Relaxed structures: Fm-3m LiBr(110) on Cmc21 Rb2S3(100)

4 cells of LiBr(110) on 1 of Rb2S3(100), with [1-10] along [001]; the film is strained by −0.7% and −4.7% in the plane and +2.1% along its normal. The learned potential PET-MAD placed the film on the substrate, for up to three pairs of terminations. DFT then relaxed up to 6 Å on each side of the interface, with the rest of the substrate held and the rest of the film rigid, and the same atoms of each slab alone.

The interface (40 Br, 40 Li, 20 Rb and 30 S atoms), relaxed in r2SCAN+rVV10:
130
Lattice="7.6384 0 0 0 10.3684 0 0 0 51.2" pbc="T T F"
S 6.469 3.045 6.8
S 2.652 7.331 6.798
Rb 1.786 4.271 8.109
Rb 5.609 6.092 8.113
S 5.302 2.86 8.492
S 1.473 7.5 8.485
Rb 0.042 0.663 8.632
Rb 3.852 9.7 8.638
S 6.441 3.512 10.124
S 2.61 6.855 10.121
S 6.401 8.586 10.449
S 2.586 1.789 10.452
Rb 5.507 1.085 12.147
S 1.402 2.134 12.147
Rb 3.799 4.443 12.147
Rb 7.618 5.926 12.147
S 5.221 8.234 12.147
Rb 1.688 9.284 12.147
S 2.567 1.681 13.817
S 6.386 8.688 13.817
S 6.386 3.503 14.209
S 2.567 6.865 14.209
Rb 7.618 0.741 15.879
S 5.221 3.05 15.879
Rb 1.688 4.1 15.879
Rb 5.507 6.269 15.879
S 1.402 7.318 15.879
Rb 3.799 9.627 15.879
S 6.386 3.503 17.549
S 2.567 6.865 17.549
S 2.567 1.681 17.941
S 6.386 8.688 17.941
Rb 5.519 1.064 19.608
S 1.393 2.165 19.606
Rb 3.813 4.45 19.575
Rb 7.631 5.915 19.575
S 5.211 8.2 19.605
Rb 1.699 9.302 19.607
S 2.584 1.776 21.291
S 6.402 8.585 21.291
S 6.446 3.513 21.555
S 2.625 6.851 21.555
S 5.421 2.781 23.209
S 1.601 7.577 23.211
Rb 0.126 0.478 23.264
Rb 3.943 9.878 23.267
Rb 1.985 4.28 23.553
Rb 5.809 6.078 23.558
S 6.739 3.085 24.798
S 2.921 7.267 24.798
Br 1.295 0.043 26.508
Br 5.114 10.305 26.509
Li 5.313 2.705 26.753
Br 1.097 5.019 26.828
Br 4.916 5.329 26.828
Li 1.494 7.643 26.754
Li 1.126 2.509 27.128
Li 4.945 7.839 27.129
Li 3.178 0.008 28.447
Li 6.997 10.338 28.448
Br 3.189 2.549 28.642
Li 3.04 5.162 28.595
Li 6.859 5.184 28.595
Br 7.008 7.798 28.643
Br 6.894 2.529 28.776
Br 3.074 7.817 28.777
Br 1.214 0.008 30.644
Br 5.033 10.34 30.644
Li 1.232 2.575 30.713
Li 5.013 2.559 30.713
Br 1.216 5.167 30.668
Br 5.035 5.18 30.668
Li 1.194 7.788 30.713
Li 5.052 7.772 30.713
Br 3.124 2.582 32.616
Br 6.943 2.582 32.616
Li 3.124 5.174 32.616
Li 6.943 5.174 32.616
Br 3.124 7.766 32.616
Br 6.943 7.766 32.616
Li 3.124 10.358 32.616
Li 6.943 10.358 32.616
Li 1.214 2.582 34.581
Li 5.034 2.582 34.581
Br 1.214 5.174 34.581
Br 5.034 5.174 34.581
Li 1.214 7.766 34.581
Li 5.034 7.766 34.581
Br 1.214 10.358 34.581
Br 5.034 10.358 34.581
Br 3.124 2.582 36.546
Br 6.943 2.582 36.546
Li 3.124 5.174 36.546
Li 6.943 5.174 36.546
Br 3.124 7.766 36.546
Br 6.943 7.766 36.546
Li 3.124 10.358 36.546
Li 6.943 10.358 36.546
Li 1.214 2.582 38.512
Li 5.034 2.582 38.512
Br 1.214 5.174 38.512
Br 5.034 5.174 38.512
Li 1.214 7.766 38.512
Li 5.034 7.766 38.512
Br 1.214 10.358 38.512
Br 5.034 10.358 38.512
Li 3.124 5.175 40.367
Li 6.944 5.175 40.367
Li 3.124 10.359 40.367
Li 6.944 10.359 40.367
Br 3.124 2.58 40.461
Br 6.943 2.58 40.461
Br 3.124 7.764 40.461
Br 6.943 7.764 40.461
Br 1.217 5.175 42.359
Br 5.036 5.175 42.359
Br 1.217 10.359 42.359
Br 5.036 10.359 42.359
Li 1.227 2.583 42.62
Li 5.046 2.583 42.62
Li 1.227 7.768 42.62
Li 5.046 7.768 42.62
Li 3.127 5.172 44.019
Li 6.946 5.172 44.019
Li 3.127 10.356 44.019
Li 6.946 10.356 44.019
Br 3.131 2.579 44.436
Br 6.95 2.579 44.436
Br 3.131 7.763 44.436
Br 6.95 7.763 44.436

The strained slab of Fm-3m LiBr(110) alone (40 Br and 40 Li atoms), relaxed in r2SCAN+rVV10:
80
Lattice="7.6384 0 0 0 10.3684 0 0 0 32" pbc="T T F"
Br 1.231 5.172 7.126
Br 5.045 5.172 7.127
Br 1.238 10.357 7.128
Br 5.057 10.354 7.123
Li 1.234 2.578 7.545
Li 5.054 2.585 7.544
Li 1.237 7.767 7.544
Li 5.051 7.761 7.543
Li 3.133 5.175 8.945
Li 6.959 5.173 8.945
Li 3.156 10.36 8.939
Li 6.969 10.355 8.944
Br 3.145 2.58 9.206
Br 6.962 2.582 9.206
Br 3.143 7.768 9.207
Br 6.965 7.763 9.204
Br 1.238 5.172 11.11
Br 5.057 5.172 11.112
Br 1.231 10.356 11.113
Br 5.053 10.357 11.108
Li 1.237 2.58 11.203
Li 5.056 2.583 11.204
Li 1.235 7.767 11.202
Li 5.055 7.768 11.201
Br 3.146 2.581 13.057
Br 6.965 2.581 13.057
Li 3.146 5.173 13.057
Li 6.965 5.173 13.057
Br 3.146 7.766 13.057
Br 6.965 7.766 13.057
Li 3.146 10.358 13.057
Li 6.965 10.358 13.057
Li 1.236 2.581 15.022
Li 5.055 2.581 15.022
Br 1.236 5.173 15.022
Br 5.055 5.173 15.022
Li 1.236 7.766 15.022
Li 5.055 7.766 15.022
Br 1.236 10.358 15.022
Br 5.055 10.358 15.022
Br 3.146 2.581 16.987
Br 6.965 2.581 16.987
Li 3.146 5.173 16.987
Li 6.965 5.173 16.987
Br 3.146 7.766 16.987
Br 6.965 7.766 16.987
Li 3.146 10.358 16.987
Li 6.965 10.358 16.987
Li 1.236 2.581 18.952
Li 5.055 2.581 18.952
Br 1.236 5.173 18.952
Br 5.055 5.173 18.952
Li 1.236 7.766 18.952
Li 5.055 7.766 18.952
Br 1.236 10.358 18.952
Br 5.055 10.358 18.952
Li 3.146 5.175 20.808
Li 6.965 5.175 20.808
Li 3.146 10.359 20.808
Li 6.965 10.359 20.808
Br 3.145 2.579 20.902
Br 6.965 2.579 20.902
Br 3.145 7.763 20.902
Br 6.965 7.763 20.902
Br 1.239 5.175 22.799
Br 5.058 5.175 22.799
Br 1.239 10.359 22.799
Br 5.058 10.359 22.799
Li 1.249 2.583 23.06
Li 5.068 2.583 23.06
Li 1.249 7.767 23.06
Li 5.068 7.767 23.06
Li 3.148 5.171 24.46
Li 6.968 5.171 24.46
Li 3.148 10.355 24.46
Li 6.968 10.355 24.46
Br 3.152 2.578 24.877
Br 6.972 2.578 24.877
Br 3.152 7.762 24.877
Br 6.972 7.762 24.877
